Relaxed structures from a DFT study of N on C's site next to N on C's site in C (Fd-3m)

They can include metastable forms and reference structures, such as a clean host or a free molecule. Learned potentials proposed many of the starting structures, and made any amorphous part.

A periodic cell (C254N2), relaxed in DD-r2SCAN (17.3% exact exchange):
256
Lattice="-7.0913 7.0913 7.0913 7.0913 -7.0913 7.0913 7.0913 7.0913 -7.0913" pbc="T T T"
C 6.222 6.233 -6.203
C 7.118 5.337 -5.319
C 6.216 4.443 -4.43
C 4.436 6.208 -4.434
C 3.547 3.548 -3.546
C 7.093 3.544 -3.541
C 5.324 5.322 -3.548
C 8.871 5.283 -3.509
C 3.548 7.093 -3.548
C 6.201 2.658 -2.656
C 4.434 4.434 -2.66
C 2.661 6.208 -2.661
C 6.216 6.204 -2.669
C 4.438 7.978 -2.667
C 2.659 9.755 -2.655
C 7.981 4.414 -2.64
C 3.531 1.774 -1.762
C 7.087 1.77 -1.769
C 5.314 3.544 -1.771
C 8.862 3.535 -1.761
C 3.547 5.32 -1.774
C 7.093 5.314 -1.77
C 1.774 7.094 -1.773
C 5.325 7.091 -1.78
C 3.549 8.865 -1.775
C 1.772 10.645 -1.764
C 2.63 0.885 -0.868
C 6.2 0.885 -0.883
C 4.424 2.656 -0.883
C 7.975 2.653 -0.879
C 11.511 2.664 -0.89
C 2.655 4.434 -0.89
C 6.201 4.43 -0.885
C 9.747 4.429 -0.879
C 0.887 6.208 -0.886
C 4.434 6.204 -0.89
C 7.977 6.203 -0.884
C 2.661 7.978 -0.888
C 0.887 9.755 -0.883
C 3.526 0.001 0.029
C 10.634 0 -0.001
C 1.707 1.799 -0.026
C 5.312 1.77 0.004
C 8.86 1.77 0.004
C 12.389 1.784 -0.011
C 3.531 3.535 0
C 7.087 3.543 0.003
C 10.629 3.549 0.003
C 1.771 5.321 -0.001
C 5.314 5.314 0
C 8.861 5.318 0.004
C 0.002 7.094 0.004
C 3.547 7.091 -0.002
C 7.09 7.089 0
C 1.774 8.865 0.001
C 0.002 10.642 0.004
N 0.696 1.076 0.698
C 6.206 -0.888 0.887
C 9.75 -0.886 0.885
C 4.427 0.881 0.892
C 7.976 0.885 0.888
C 11.518 0.891 0.883
C 2.63 2.641 0.888
C 6.2 2.656 0.889
C 9.746 2.66 0.889
C 0.881 4.436 0.883
C 4.423 4.425 0.887
C 7.974 4.431 0.889
C -0.888 6.208 0.889
C 2.658 6.204 0.885
C 6.201 6.202 0.886
C 0.886 7.978 0.888
C 4.432 7.976 0.884
C 2.66 9.749 0.887
C -0.885 9.755 0.889
C 0.89 11.527 0.892
C 2.684 -0.913 0.951
C -0.028 1.799 1.709
C 10.64 -1.77 1.772
C 5.321 -0.004 1.778
C 8.863 0.001 1.772
C 12.412 0.005 1.768
C 3.526 1.745 1.772
C 7.089 1.773 1.776
C 10.634 1.775 1.773
C 1.766 3.542 1.768
C 5.31 3.538 1.774
C 8.861 3.547 1.776
C -0.003 5.321 1.773
C 3.541 5.315 1.772
C 7.087 5.316 1.774
C -1.775 7.094 1.776
C 1.77 7.091 1.772
C 5.316 7.089 1.771
C -0.001 8.865 1.776
C 3.545 8.861 1.772
C -1.766 10.645 1.774
C 1.776 10.633 1.778
N 1.961 -0.189 1.963
C -0.87 0.885 2.632
C 0.886 2.641 2.632
C 9.752 -2.656 2.657
C 0.949 -0.913 2.686
C 4.45 -0.898 2.671
C 7.979 -0.883 2.657
C 2.684 0.822 2.686
C 6.206 0.886 2.662
C 9.75 0.889 2.66
C 4.42 2.646 2.661
C 7.976 2.662 2.663
C -0.892 4.434 2.657
C 2.655 4.427 2.657
C 6.199 4.429 2.661
C -2.663 6.208 2.663
C 0.883 6.204 2.66
C 4.428 6.202 2.657
C 7.974 6.205 2.661
C -0.89 7.978 2.663
C 2.655 7.975 2.657
C 6.203 7.976 2.657
C 0.885 9.749 2.662
C 4.434 9.744 2.658
C -2.657 9.755 2.661
C 2.669 11.504 2.671
C 8.865 -1.766 3.54
C 0.027 0.001 3.528
C 7.093 0.002 3.547
C 1.77 1.745 3.528
C -1.764 1.774 3.533
C 8.863 1.776 3.549
C -3.548 3.548 3.549
C -0.002 3.535 3.533
C 3.541 3.539 3.543
C -1.776 5.32 3.549
C 1.77 5.315 3.543
C 5.315 5.316 3.545
C -0.004 7.091 3.549
C 3.538 7.09 3.54
C 7.088 7.092 3.544
C 1.77 8.861 3.547
C 5.314 8.862 3.54
C 5.328 -1.777 3.551
C 3.58 -0.008 3.582
C 5.319 1.77 3.551
C 7.089 3.549 3.551
C -3.55 7.093 3.55
C -1.777 8.865 3.551
C 3.549 10.626 3.551
C 9.746 -4.428 4.431
C 4.433 -2.662 4.435
C 7.978 -2.648 4.422
C 6.21 -0.884 4.436
C 0.89 0.881 4.429
C 7.979 0.889 4.434
C 2.659 2.646 4.422
C -0.885 2.656 4.426
C 6.205 2.662 4.435
C -2.662 4.434 4.436
C 0.885 4.424 4.425
C 4.429 4.429 4.431
C 7.976 4.44 4.44
C -4.436 6.208 4.438
C -0.892 6.204 4.436
C 2.655 6.202 4.43
C 6.199 6.208 4.431
C -2.669 7.978 4.44
C 0.882 7.976 4.434
C 4.42 7.977 4.422
C 2.656 9.744 4.436
C 2.669 -0.898 4.452
C 4.449 0.882 4.451
C 5.315 -3.543 5.317
C 8.858 -3.527 5.301
C 3.549 -1.777 5.33
C 7.092 -1.766 5.316
C 1.776 -0.004 5.323
C 5.328 0.001 5.33
C 0.002 1.77 5.314
C 3.549 1.77 5.321
C 7.093 1.776 5.322
C -1.773 3.544 5.316
C 1.772 3.538 5.312
C 5.319 3.549 5.321
C -3.55 5.322 5.326
C -0.002 5.314 5.316
C 3.543 5.316 5.317
C 7.089 5.331 5.33
C -1.782 7.091 5.327
C 1.769 7.089 5.318
C 5.299 7.096 5.301
C 3.538 8.862 5.316
C 7.968 -4.396 6.17
C 6.199 -2.648 6.201
C 4.434 -0.884 6.212
C -0.885 0.885 6.202
C 2.66 0.886 6.208
C 6.21 0.888 6.212
C -2.658 2.658 6.203
C 0.887 2.656 6.202
C 4.433 2.662 6.207
C -4.432 4.443 6.218
C -0.887 4.43 6.203
C 2.659 4.429 6.201
C 6.207 4.439 6.209
C -6.205 6.233 6.224
C -2.671 6.204 6.218
C 0.884 6.202 6.203
C 4.429 6.208 6.201
C 2.655 7.976 6.205
C 6.168 7.986 6.17
C 7.064 -7.027 7.066
C 7.079 -3.527 7.081
C 5.314 -1.766 7.094
C 3.545 0.002 7.095
C -1.771 1.77 7.089
C 1.774 1.773 7.091
C 5.32 1.776 7.095
C -3.543 3.544 7.095
C 0.001 3.543 7.089
C 3.549 3.549 7.091
C -5.321 5.337 7.12
C -1.772 5.314 7.095
C 1.772 5.316 7.089
C 5.328 5.331 7.091
C -0.002 7.089 7.092
C 6.168 -4.396 7.97
C 4.42 -2.648 7.98
C 2.655 -0.883 7.981
C 0.886 0.885 7.978
C 4.432 0.889 7.981
C -0.881 2.653 7.977
C 2.661 2.662 7.978
C -2.642 4.414 7.983
C 0.887 4.431 7.976
C 4.438 4.44 7.978
C 5.299 -3.527 8.86
C 3.538 -1.766 8.867
C 1.77 0.001 8.865
C 0.002 1.77 8.862
C 3.547 1.776 8.865
C -1.763 3.535 8.864
C 1.774 3.547 8.863
C -3.511 5.283 8.873
C 0.002 5.318 8.863
C 4.429 -4.428 9.748
C 0.887 2.66 9.748
C -0.881 4.429 9.749
C 2.655 -2.656 9.754
C 2.658 0.889 9.752
C 1.77 -1.77 10.642
C 1.771 1.775 10.636
C 0.001 3.549 10.631
C 0.881 0.891 11.52
C -0.892 2.664 11.513
C 1.766 0.005 12.414
C -0.013 1.784 12.391

A periodic cell (C254N2, charge +1, net moment 1 μB), relaxed in r2SCAN:
256
Lattice="-7.1195 7.1195 7.1195 7.1195 -7.1195 7.1195 7.1195 7.1195 -7.1195" pbc="T T T"
C 6.239 6.249 -6.225
C 7.138 5.35 -5.343
C 4.45 6.231 -4.451
C 6.236 4.456 -4.447
C 3.56 3.561 -3.56
C 7.121 3.558 -3.557
C 5.343 5.342 -3.561
C 3.561 7.121 -3.561
C 8.911 5.314 -3.534
C 6.227 2.669 -2.668
C 8.01 4.438 -2.658
C 4.45 4.45 -2.67
C 2.67 6.231 -2.671
C 6.236 6.227 -2.676
C 4.454 8.009 -2.675
C 2.67 9.792 -2.667
C 3.551 1.782 -1.773
C 7.117 1.778 -1.778
C 5.337 3.559 -1.779
C 8.898 3.553 -1.773
C 3.56 5.34 -1.781
C 7.121 5.337 -1.778
C 1.781 7.121 -1.78
C 5.344 7.12 -1.785
C 3.562 8.9 -1.782
C 1.778 10.684 -1.774
C 2.649 0.886 -0.879
C 6.226 0.888 -0.888
C 9.786 0.889 -0.89
C 4.445 2.668 -0.888
C 8.007 2.666 -0.886
C 11.559 2.674 -0.894
C 6.227 4.448 -0.889
C 9.787 4.448 -0.885
C 2.666 4.451 -0.892
C 0.89 6.232 -0.89
C 4.451 6.228 -0.893
C 8.008 6.228 -0.887
C 2.671 8.01 -0.891
C 0.89 9.791 -0.888
C 3.548 0.004 0.02
C 7.118 -0.001 0
C 10.676 0 -0.001
C 1.742 1.804 -0.024
C 5.337 1.778 0.002
C 8.896 1.778 0.002
C 12.442 1.788 -0.008
C 3.551 3.553 -0.002
C 7.117 3.558 0.002
C 10.673 3.562 0.002
C 1.779 5.342 -0.001
C 5.336 5.336 -0.001
C 8.897 5.339 0.003
C 0.001 7.121 0.002
C 3.56 7.119 -0.002
C 7.118 7.118 0
C 1.78 8.899 0
C 0 10.681 0.002
N 0.753 1.026 0.754
C 2.693 -0.915 0.927
C 6.231 -0.892 0.89
C 9.788 -0.89 0.889
C 4.449 0.887 0.894
C 8.008 0.889 0.891
C 11.563 0.893 0.887
C 2.649 2.659 0.894
C 6.226 2.668 0.892
C 9.786 2.67 0.892
C 4.443 4.444 0.891
C 8.006 4.449 0.892
C 0.886 4.454 0.887
C -0.892 6.232 0.892
C 2.669 6.229 0.889
C 6.227 6.227 0.89
C 0.889 8.01 0.891
C 4.449 8.008 0.888
C -0.889 9.791 0.892
C 2.67 9.787 0.89
C 0.892 11.569 0.894
C -0.026 1.804 1.744
C 7.121 -1.78 1.779
C 10.68 -1.778 1.779
C 5.343 -0.003 1.783
C 8.898 0.001 1.78
C 12.458 0.003 1.777
C 3.548 1.76 1.777
C 7.118 1.78 1.782
C 10.676 1.781 1.78
C 1.775 3.56 1.777
C 5.333 3.554 1.78
C 8.897 3.56 1.782
C -0.003 5.342 1.78
C 3.557 5.337 1.779
C 7.116 5.338 1.78
C -1.782 7.121 1.782
C 1.778 7.119 1.78
C 5.338 7.118 1.779
C -0.001 8.899 1.782
C 3.559 8.897 1.779
C -1.775 10.684 1.78
C 1.782 10.674 1.783
N 1.915 -0.136 1.917
C 9.79 -2.668 2.669
C 0.925 -0.915 2.695
C 4.464 -0.899 2.679
C 8.01 -0.888 2.669
C -0.881 0.886 2.65
C 2.693 0.853 2.695
C 6.231 0.89 2.672
C 9.788 0.891 2.67
C 0.893 2.659 2.65
C 4.442 2.662 2.672
C 8.008 2.671 2.673
C 2.667 4.448 2.669
C 6.225 4.447 2.671
C -0.893 4.451 2.668
C -2.672 6.231 2.672
C 0.887 6.229 2.67
C 4.447 6.228 2.669
C 8.007 6.229 2.67
C -0.893 8.01 2.673
C 2.667 8.008 2.669
C 6.228 8.008 2.668
C -2.669 9.792 2.671
C 0.889 9.787 2.672
C 4.45 9.785 2.669
C 2.677 11.553 2.679
C 0.019 0.004 3.55
C 1.775 1.76 3.55
C 5.347 -1.784 3.565
C 8.9 -1.776 3.557
C 3.584 -0.013 3.586
C 7.121 0.001 3.561
C -1.774 1.782 3.552
C 5.34 1.778 3.562
C 8.898 1.782 3.562
C -3.562 3.561 3.562
C -0.003 3.553 3.552
C 3.557 3.556 3.558
C 7.117 3.562 3.563
C -1.783 5.34 3.562
C 1.777 5.337 3.558
C 5.337 5.338 3.559
C -3.563 7.121 3.562
C -0.003 7.119 3.562
C 3.555 7.118 3.557
C 7.117 7.119 3.558
C -1.783 8.9 3.563
C 1.777 8.897 3.561
C 5.337 8.898 3.555
C 3.563 10.67 3.565
C 9.786 -4.447 4.449
C 8.008 -2.663 4.443
C -0.889 2.668 4.446
C 2.671 2.662 4.443
C 0.889 4.444 4.444
C 4.448 4.448 4.449
C 2.667 6.228 4.449
C 6.226 6.232 4.449
C 4.442 8.009 4.443
C 4.451 -2.672 4.452
C 2.677 -0.899 4.466
C 6.233 -0.889 4.452
C 0.892 0.887 4.45
C 4.46 0.888 4.462
C 8.01 0.892 4.451
C 6.229 2.671 4.452
C -2.672 4.45 4.452
C 8.009 4.455 4.455
C -4.452 6.231 4.452
C -0.894 6.228 4.452
C -2.677 8.009 4.455
C 0.887 8.008 4.451
C 2.667 9.785 4.452
C 5.336 -3.558 5.338
C 8.897 -3.548 5.329
C 3.563 -1.784 5.349
C 7.12 -1.775 5.338
C 1.782 -0.003 5.345
C 5.345 0 5.347
C 0 1.778 5.338
C 3.561 1.778 5.341
C 7.12 1.781 5.341
C -1.78 3.559 5.339
C 1.778 3.554 5.335
C 5.339 3.561 5.341
C -3.563 5.342 5.344
C -0.002 5.336 5.338
C 3.558 5.338 5.338
C 7.116 5.347 5.347
C -1.786 7.12 5.346
C 1.777 7.118 5.339
C 5.327 7.121 5.329
C 3.554 8.898 5.338
C 7.995 -4.424 6.204
C 6.224 -2.661 6.226
C 4.45 -0.889 6.235
C -0.889 0.888 6.228
C 2.67 0.89 6.232
C 6.232 0.891 6.234
C -2.669 2.669 6.228
C 0.89 2.668 6.228
C 4.45 2.671 6.231
C -0.89 4.448 6.228
C 2.67 4.447 6.227
C -4.449 4.456 6.238
C 6.23 4.454 6.232
C -6.227 6.249 6.24
C -2.678 6.227 6.238
C 0.889 6.227 6.228
C 4.447 6.232 6.228
C 6.203 8.022 6.204
C 7.094 -7.083 7.095
C 7.11 -3.544 7.111
C 5.337 -1.775 7.121
C 3.559 0.001 7.122
C -1.78 1.778 7.118
C 1.78 1.78 7.12
C 5.34 1.781 7.121
C -3.559 3.558 7.122
C 0 3.558 7.118
C 3.562 3.562 7.119
C -5.344 5.35 7.14
C -1.78 5.337 7.122
C 1.779 5.338 7.118
C 5.345 5.347 7.118
C 6.203 -4.424 7.997
C 4.442 -2.663 8.01
C 2.667 -0.888 8.012
C 0.889 0.889 8.01
C 4.449 0.892 8.011
C -0.887 2.666 8.008
C 2.671 2.671 8.01
C -2.659 4.438 8.011
C 0.89 4.449 8.008
C 4.454 4.455 8.01
C 5.327 -3.548 8.898
C 3.555 -1.776 8.901
C 1.778 0.001 8.9
C 0.001 1.778 8.898
C 3.56 1.782 8.9
C -1.774 3.553 8.9
C 1.781 3.56 8.898
C -3.535 5.314 8.913
C 4.447 -4.447 9.788
C 2.667 -2.668 9.791
C 2.669 0.891 9.79
C 0.89 2.67 9.787
C -0.886 4.448 9.788
C 1.777 -1.778 10.682
C 1.779 1.781 10.677
C 0 3.562 10.675
C 0.886 0.893 11.565
C -0.895 2.674 11.561
C -0.01 1.788 12.444
C 1.775 0.003 12.459

A periodic cell (C254N2), relaxed in r2SCAN:
256
Lattice="-7.1195 7.1195 7.1195 7.1195 -7.1195 7.1195 7.1195 7.1195 -7.1195" pbc="T T T"
C 6.246 6.258 -6.227
C 7.146 5.358 -5.34
C 4.453 6.233 -4.452
C 6.241 4.46 -4.448
C 3.561 3.562 -3.56
C 7.121 3.558 -3.555
C 5.345 5.343 -3.562
C 3.562 7.122 -3.562
C 8.907 5.304 -3.523
C 6.226 2.669 -2.667
C 8.013 4.431 -2.65
C 4.451 4.451 -2.67
C 2.671 6.232 -2.672
C 6.241 6.229 -2.68
C 4.456 8.01 -2.677
C 2.67 9.794 -2.666
C 3.546 1.781 -1.769
C 7.115 1.777 -1.776
C 8.897 3.549 -1.768
C 5.336 3.558 -1.778
C 3.561 5.341 -1.781
C 7.121 5.335 -1.777
C 1.781 7.122 -1.78
C 5.347 7.119 -1.787
C 3.563 8.901 -1.782
C 1.779 10.687 -1.771
C 2.641 0.889 -0.871
C 6.224 0.888 -0.886
C 4.441 2.667 -0.886
C 8.006 2.663 -0.883
C 11.557 2.675 -0.894
C 6.226 4.448 -0.888
C 9.786 4.447 -0.883
C 2.665 4.452 -0.894
C 0.891 6.233 -0.89
C 4.452 6.229 -0.894
C 8.008 6.228 -0.887
C 2.672 8.01 -0.892
C 0.891 9.793 -0.886
C 3.54 0.001 0.029
C 7.117 -0.002 0.001
C 10.676 0 -0.001
C 1.714 1.807 -0.026
C 5.333 1.777 0.004
C 8.895 1.777 0.004
C 12.438 1.792 -0.011
C 3.546 3.549 0
C 7.115 3.557 0.003
C 10.671 3.563 0.003
C 1.778 5.342 -0.001
C 5.335 5.335 0
C 8.896 5.339 0.004
C 0.002 7.122 0.004
C 3.561 7.119 -0.002
C 7.118 7.117 0
C 1.781 8.9 0.001
C 0.002 10.684 0.004
N 0.7 1.079 0.702
C 6.23 -0.892 0.891
C 9.789 -0.89 0.888
C 4.445 0.885 0.896
C 8.008 0.889 0.892
C 11.563 0.895 0.886
C 2.641 2.652 0.892
C 6.224 2.667 0.893
C 9.785 2.67 0.893
C 4.44 4.442 0.89
C 8.005 4.449 0.893
C 0.884 4.454 0.886
C -0.892 6.233 0.893
C 2.668 6.229 0.888
C 6.226 6.226 0.89
C 0.89 8.01 0.892
C 4.449 8.007 0.888
C -0.888 9.793 0.893
C 2.671 9.787 0.891
C 0.894 11.573 0.896
C 2.695 -0.916 0.955
C -0.028 1.807 1.716
C 10.682 -1.777 1.779
C 5.343 -0.004 1.785
C 8.899 0.001 1.779
C 12.462 0.005 1.775
C 3.541 1.752 1.779
C 7.117 1.78 1.783
C 10.676 1.782 1.78
C 1.773 3.556 1.775
C 5.331 3.552 1.781
C 8.896 3.561 1.783
C -0.003 5.342 1.78
C 3.555 5.336 1.779
C 7.115 5.337 1.781
C -1.782 7.122 1.783
C 1.777 7.119 1.779
C 5.337 7.117 1.778
C -0.001 8.9 1.783
C 3.559 8.896 1.779
C -1.773 10.687 1.781
C 1.783 10.675 1.785
N 1.967 -0.189 1.969
C -0.873 0.889 2.643
C 0.89 2.652 2.643
C 9.791 -2.667 2.668
C 0.953 -0.916 2.697
C 4.468 -0.901 2.682
C 8.011 -0.887 2.668
C 2.695 0.825 2.697
C 6.23 0.89 2.673
C 9.789 0.892 2.671
C 4.438 2.657 2.672
C 8.007 2.672 2.674
C 2.665 4.445 2.667
C 6.224 4.447 2.672
C -0.896 4.452 2.667
C -2.674 6.232 2.673
C 0.886 6.229 2.671
C 4.446 6.227 2.668
C 8.006 6.23 2.671
C -0.894 8.01 2.674
C 2.665 8.007 2.668
C 6.228 8.008 2.667
C -2.668 9.794 2.672
C 0.889 9.787 2.673
C 4.451 9.783 2.669
C 2.68 11.55 2.682
C 0.027 0.001 3.543
C -1.771 1.781 3.548
C 1.777 1.752 3.543
C -0.002 3.549 3.548
C 5.349 -1.784 3.565
C 8.9 -1.773 3.554
C 3.594 -0.009 3.596
C 7.121 0.002 3.561
C 5.34 1.777 3.565
C 8.899 1.783 3.563
C -3.562 3.562 3.563
C 3.555 3.553 3.557
C 7.117 3.563 3.565
C -1.783 5.341 3.563
C 1.777 5.336 3.557
C 5.336 5.337 3.559
C -3.564 7.122 3.564
C -0.004 7.119 3.563
C 3.552 7.118 3.554
C 7.116 7.12 3.558
C -1.784 8.901 3.565
C 1.777 8.896 3.561
C 5.335 8.898 3.554
C 3.563 10.669 3.565
C 9.785 -4.445 4.449
C 8.009 -2.659 4.439
C 0.894 0.885 4.447
C -0.888 2.667 4.443
C 2.67 2.657 4.44
C 0.888 4.442 4.442
C 4.447 4.447 4.449
C 2.666 6.227 4.448
C 6.224 6.233 4.449
C 4.437 8.008 4.439
C 4.451 -2.672 4.453
C 2.68 -0.901 4.47
C 6.235 -0.888 4.453
C 4.467 0.885 4.469
C 8.01 0.893 4.451
C 6.229 2.672 4.453
C -2.672 4.451 4.453
C 8.008 4.458 4.458
C -4.454 6.233 4.455
C -0.896 6.229 4.454
C -2.679 8.01 4.458
C 0.886 8.007 4.451
C 2.667 9.783 4.453
C 5.336 -3.557 5.338
C 8.893 -3.541 5.322
C 7.12 -1.773 5.337
C 1.783 -0.004 5.345
C 0.002 1.777 5.335
C 3.563 1.777 5.342
C 7.121 1.783 5.343
C -1.78 3.558 5.338
C 1.779 3.552 5.333
C 5.34 3.563 5.342
C -3.564 5.343 5.347
C -0.002 5.335 5.337
C 3.557 5.337 5.338
C -1.789 7.119 5.349
C 1.776 7.117 5.339
C 5.32 7.124 5.322
C 3.552 8.898 5.337
C 3.563 -1.784 5.351
C 5.349 0.001 5.351
C 7.117 5.353 5.351
C 7.999 -4.414 6.194
C 6.224 -2.659 6.226
C 4.451 -0.888 6.237
C -0.888 0.888 6.226
C 2.671 0.89 6.232
C 6.235 0.892 6.237
C -2.669 2.669 6.228
C 0.891 2.667 6.226
C 4.451 2.672 6.231
C -0.89 4.448 6.228
C 2.67 4.447 6.226
C -4.45 4.46 6.243
C 6.231 4.457 6.233
C -2.682 6.229 6.243
C 0.888 6.226 6.228
C 4.447 6.233 6.226
C -6.229 6.258 6.248
C 2.665 8.008 6.23
C 6.192 8.018 6.194
C 7.092 -7.055 7.094
C 7.107 -3.54 7.109
C 5.335 -1.773 7.122
C 3.559 0.002 7.123
C -1.778 1.777 7.117
C 1.781 1.78 7.119
C 5.341 1.783 7.123
C -3.557 3.558 7.123
C 0.001 3.557 7.117
C 3.563 3.563 7.119
C -1.779 5.335 7.123
C 1.779 5.337 7.117
C -5.342 5.358 7.148
C 5.349 5.353 7.119
C 6.192 -4.414 8.001
C 4.437 -2.659 8.012
C 2.665 -0.887 8.013
C 0.89 0.889 8.01
C 4.449 0.893 8.012
C -0.885 2.663 8.008
C 2.672 2.672 8.01
C -2.652 4.431 8.015
C 0.891 4.449 8.007
C 4.456 4.458 8.01
C 5.32 -3.541 8.895
C 3.552 -1.773 8.902
C 1.777 0.001 8.901
C 0.002 1.777 8.897
C 3.561 1.783 8.901
C -1.77 3.549 8.899
C 1.781 3.561 8.898
C -3.525 5.304 8.909
C 0.002 5.339 8.898
C 4.447 -4.445 9.787
C 2.666 -2.667 9.793
C 2.668 0.892 9.791
C 0.891 2.67 9.787
C -0.885 4.447 9.788
C 1.777 -1.777 10.684
C 1.778 1.782 10.678
C 0.001 3.563 10.673
C 0.884 0.895 11.565
C -0.896 2.675 11.559
C -0.013 1.792 12.44
C 1.773 0.005 12.464
